Relaxed structures from a DFT study of Pb at the Σ5 (310)[001] symmetric tilt grain boundary in fcc Au

They can include metastable forms and reference structures, such as a clean host or a free molecule. Learned potentials proposed many of the starting structures, and made any amorphous part.

A slab (Au74Pb), relaxed in r2SCAN with the first 13 atoms held:
75
Lattice="4.1245 6.5214 0 -4.1245 6.5214 0 0 0 36.54" pbc="T T F"
Au -1.081 7.122 14.094
Au 3.123 7.103 14.099
Au 1.027 2.547 14.554
Au 1.032 8.751 14.861
Au -1.549 4.609 15.233
Au -0.486 11.129 15.25
Au 1.041 4.746 16.232
Au -3.088 6.739 16.375
Au -0.86 2.296 16.656
Au -1.196 8.816 16.657
Au 1.034 7.236 17.334
Au -1.137 5.313 17.918
Au 3.206 5.315 17.925
Pb 0.938 7.735 5.508
Au -1.019 9.776 6.45
Au 1.093 5.192 6.91
Au -3.216 5.203 6.981
Au -1.185 7.074 7.336
Au 3.117 7.167 7.386
Au 0.922 2.545 8.015
Au 1.177 9.105 8.073
Au -0.998 4.559 8.672
Au -1.092 11.113 8.922
Au -3.083 6.571 9.469
Au 0.977 6.608 9.451
Au -1.029 1.996 10.089
Au -1.024 8.519 10.092
Au 1.052 10.421 10.666
Au 0.997 3.944 10.752
Au -0.988 5.896 11.366
Au 3.005 5.921 11.408
Au -3.097 7.9 11.984
Au 1.02 7.862 12.124
Au -1.063 3.271 12.753
Au -1.01 9.803 12.764
Au -3.099 5.314 13.092
Au 1.007 5.258 13.456
Au 1.035 9.825 18.416
Au 1.036 3.224 18.586
Au -1.047 7.83 19.27
Au 3.116 7.831 19.268
Au -3.087 5.887 19.859
Au 1.032 5.868 19.87
Au -1.045 3.931 20.48
Au -1.01 10.457 20.485
Au 1.038 1.978 21.176
Au 1.031 8.514 21.169
Au -1.025 6.532 21.846
Au 3.094 6.533 21.833
Au 1.022 4.592 22.468
Au 1.048 11.112 22.481
Au -1.027 2.646 23.1
Au -1.031 9.163 23.107
Au -3.085 7.213 23.777
Au 1.028 7.214 23.78
Au 3.097 5.221 24.406
Au -1.03 5.25 24.474
Au 1.015 3.301 25.072
Au 1.052 9.82 25.083
Au 3.095 7.854 25.689
Au -1.029 7.819 25.785
Au -3.086 5.921 26.396
Au 1.026 5.917 26.395
Au -1.033 10.415 26.996
Au -1.029 4.183 27.149
Au 0.964 2.013 27.582
Au 1.1 8.531 27.587
Au 3.093 6.424 28.265
Au 1.265 4.4 29.132
Au 0.798 10.925 29.128
Au -1.029 8.74 29.473
Au -1.032 2.739 29.596
Au -1.03 5.722 29.75
Au -3.262 7.219 30.045
Au 1.203 7.217 30.05

A slab (Au73Pb), relaxed in r2SCAN with the first 13 atoms held:
74
Lattice="4.1245 6.5214 0 -4.1245 6.5214 0 0 0 36.54" pbc="T T F"
Au -1.081 7.122 14.094
Au 3.123 7.103 14.099
Au 1.027 2.547 14.554
Au 1.032 8.751 14.861
Au -1.549 4.609 15.233
Au -0.486 11.129 15.25
Au 1.041 4.746 16.232
Au -3.088 6.739 16.375
Au -0.86 2.296 16.656
Au -1.196 8.816 16.657
Au 1.034 7.236 17.334
Au -1.137 5.313 17.918
Au 3.206 5.315 17.925
Au -1.029 9.876 6.511
Au -3.13 5.258 7.004
Au 1.08 5.261 6.986
Au -1.023 7.158 7.408
Au 3.104 7.128 7.493
Au 0.932 2.519 7.987
Au 1.152 9.044 7.964
Au -1.013 4.517 8.66
Au -1.046 11.134 8.945
Au -3.025 6.593 9.479
Au 0.98 6.624 9.471
Au -1.028 2.017 10.057
Au -1.019 8.559 10.119
Au 1.071 10.424 10.668
Au 1.002 3.962 10.759
Au -0.977 5.902 11.369
Au 3.014 5.931 11.404
Au -3.108 7.909 11.98
Au 1.025 7.865 12.123
Au -1.065 3.269 12.745
Au -1.005 9.807 12.768
Au -3.095 5.321 13.091
Au 1.01 5.263 13.467
Au 1.037 9.822 18.421
Au 1.032 3.225 18.585
Au -1.047 7.832 19.269
Au 3.117 7.831 19.272
Au -3.087 5.884 19.859
Au 1.036 5.867 19.879
Au -1.038 3.932 20.487
Au -1.017 10.455 20.478
Au 1.034 1.979 21.178
Au 1.042 8.507 21.171
Au -1.016 6.541 21.833
Au 3.092 6.528 21.843
Au 1.033 4.59 22.488
Au 1.031 11.092 22.46
Au -1.019 2.623 23.125
Au -1.03 9.16 23.095
Au -3.091 7.195 23.762
Au 1.047 7.176 23.841
Au -1.032 5.259 24.408
Au 3.096 5.241 24.469
Au 1.029 9.784 25.036
Au 1.056 3.335 25.082
Au 3.152 7.808 25.77
Au -1.029 7.895 25.757
Au -2.987 5.923 26.398
Au -1.066 3.947 26.986
Pb 0.882 5.92 26.956
Au -0.919 10.486 27.108
Au 1.14 2.096 27.662
Au 1.158 8.644 27.673
Au 3.433 6.449 28.441
Au 1.132 11.022 29.261
Au 1.619 4.448 29.57
Au -0.732 2.87 29.673
Au -0.745 8.854 29.669
Au -0.721 5.811 29.99
Au 1.517 7.345 30.14
Au -2.95 7.359 30.18

A slab (Au73Pb), relaxed in r2SCAN with the first 13 atoms held:
74
Lattice="4.1245 6.5214 0 -4.1245 6.5214 0 0 0 36.54" pbc="T T F"
Au -1.081 7.122 14.094
Au 3.123 7.103 14.099
Au 1.027 2.547 14.554
Au 1.032 8.751 14.861
Au -1.549 4.609 15.233
Au -0.486 11.129 15.25
Au 1.041 4.746 16.232
Au -3.088 6.739 16.375
Au -0.86 2.296 16.656
Au -1.196 8.816 16.657
Au 1.034 7.236 17.334
Au -1.137 5.313 17.918
Au 3.206 5.315 17.925
Au -1.028 9.874 6.512
Au -3.128 5.26 7.002
Au 1.083 5.261 6.985
Au -1.021 7.159 7.405
Au 3.104 7.13 7.49
Au 0.932 2.52 7.985
Au 1.155 9.047 7.964
Au -1.012 4.519 8.659
Au -1.041 11.137 8.945
Au -3.023 6.595 9.477
Au 0.981 6.625 9.469
Au -1.025 2.018 10.056
Au -1.018 8.561 10.116
Au 1.073 10.425 10.668
Au 1.004 3.963 10.756
Au -0.976 5.903 11.368
Au 3.015 5.933 11.405
Au -3.106 7.91 11.979
Au 1.026 7.864 12.122
Au -1.063 3.269 12.742
Au -1.003 9.806 12.767
Au -3.094 5.322 13.092
Au 1.009 5.262 13.466
Au 1.035 9.822 18.428
Au 1.037 3.226 18.588
Au -1.045 7.831 19.27
Au 3.112 7.833 19.268
Au -3.088 5.892 19.856
Au 1.032 5.867 19.871
Au -1.046 3.932 20.481
Au -1.008 10.459 20.482
Au 1.035 1.974 21.178
Au 1.03 8.517 21.18
Au -1.023 6.534 21.843
Au 3.088 6.534 21.834
Au 1.025 4.587 22.466
Au 1.044 11.114 22.485
Au -1.03 2.643 23.104
Au -1.032 9.159 23.109
Au -3.089 7.21 23.778
Au 1.025 7.204 23.794
Au 3.093 5.219 24.41
Au -1.028 5.252 24.458
Au 1.019 3.308 25.066
Au 1.051 9.8 25.089
Au 3.084 7.843 25.699
Au -1.023 7.81 25.79
Au -3.11 5.92 26.39
Au 1.016 5.916 26.429
Au -1.005 10.407 26.99
Au -1.056 4.162 27.104
Au 0.967 2.012 27.553
Au 1.125 8.48 27.663
Au 3.031 6.432 28.345
Au 1.287 4.383 29.108
Au 0.803 10.947 29.118
Au -0.974 8.711 29.462
Au -0.999 2.812 29.591
Au -0.982 5.809 29.613
Au -3.248 7.252 30.02
Pb 1.328 7.221 30.589

A slab (Au73Pb), relaxed in r2SCAN with the first 13 atoms held:
74
Lattice="4.1245 6.5214 0 -4.1245 6.5214 0 0 0 36.54" pbc="T T F"
Au -1.081 7.122 14.094
Au 3.123 7.103 14.099
Au 1.027 2.547 14.554
Au 1.032 8.751 14.861
Au -1.549 4.609 15.233
Au -0.486 11.129 15.25
Au 1.041 4.746 16.232
Au -3.088 6.739 16.375
Au -0.86 2.296 16.656
Au -1.196 8.816 16.657
Au 1.034 7.236 17.334
Au -1.137 5.313 17.918
Au 3.206 5.315 17.925
Pb 0.973 5.335 6.422
Au -1.024 9.809 6.511
Au -3.179 5.223 7.029
Au -1.135 7.164 7.42
Au 3.072 7.097 7.491
Au 0.916 2.505 8.011
Au 1.155 9.027 7.995
Au -0.959 4.505 8.569
Au -1.085 11.106 8.942
Au 0.96 6.538 9.377
Au -3.051 6.556 9.523
Au -1.053 1.99 10.067
Au -0.995 8.518 10.132
Au 0.989 3.938 10.729
Au 1.074 10.41 10.664
Au -0.968 5.887 11.369
Au 2.997 5.917 11.414
Au -3.112 7.907 11.99
Au 1.028 7.846 12.118
Au -1.065 3.267 12.745
Au -1.008 9.796 12.769
Au -3.095 5.309 13.084
Au 1.009 5.251 13.455
Au 1.035 9.824 18.416
Au 1.034 3.223 18.585
Au -1.046 7.83 19.27
Au 3.114 7.831 19.271
Au -3.087 5.887 19.861
Au 1.032 5.868 19.87
Au -1.046 3.931 20.481
Au -1.011 10.459 20.482
Au 1.039 1.978 21.174
Au 1.031 8.517 21.17
Au -1.025 6.533 21.846
Au 3.093 6.535 21.833
Au 1.021 4.594 22.467
Au 1.047 11.112 22.485
Au -1.026 2.647 23.102
Au -1.03 9.165 23.106
Au -3.085 7.214 23.776
Au 1.029 7.214 23.781
Au 3.097 5.222 24.408
Au -1.028 5.251 24.475
Au 1.017 3.302 25.073
Au 1.054 9.821 25.087
Au 3.096 7.855 25.691
Au -1.028 7.821 25.784
Au -3.085 5.922 26.396
Au 1.026 5.919 26.399
Au -1.03 10.416 26.998
Au -1.028 4.186 27.152
Au 0.967 2.015 27.584
Au 1.102 8.533 27.59
Au 3.096 6.425 28.266
Au 1.269 4.402 29.136
Au 0.799 10.926 29.131
Au -1.027 8.741 29.477
Au -1.029 2.739 29.598
Au -1.027 5.717 29.763
Au -3.258 7.216 30.046
Au 1.205 7.215 30.051
